Relaxed surfaces of YSc2N3 (P-3m1)

Miller indices refer to the conventional cell with roughly a = 3.3 Å, c = 8.0 Å. A slab's termination, or an adsorbate's site, needn't be the most stable one. Unless it was free, the lattice is the bulk crystal's, which may come from another functional.

A (10-12) slab (15 N, 10 Sc and 5 Y atoms), relaxed in r2SCAN:
30
Lattice="3.278 0 0 0 9.8337 0 0 0 24.698" pbc="T T F"
Y 0 6.588 7.627
N 1.639 4.824 7.702
Sc 0 3.197 7.815
N 1.639 8.297 7.814
Sc 0 0.031 7.887
N 1.639 1.612 7.856
Sc 1.639 1.59 10.035
N 0 3.191 9.979
Y 1.639 4.948 10.006
N 0 6.654 10.021
Sc 1.639 8.214 10.039
N 0 9.821 10.051
N 1.639 1.539 12.301
Y 0 3.277 12.349
N 1.639 8.194 12.349
Sc 0 9.777 12.316
N 1.639 5.016 12.397
Sc 0 6.611 12.382
N 0 6.567 14.647
Y 1.639 1.607 14.692
N 0 3.364 14.719
Sc 1.639 4.965 14.663
Sc 1.639 8.174 14.659
N 0 9.735 14.677
N 1.639 4.943 16.842
Sc 0 6.524 16.811
Sc 0 3.358 16.883
N 1.639 8.092 16.884
N 1.639 1.731 16.996
Y 0 9.801 17.071
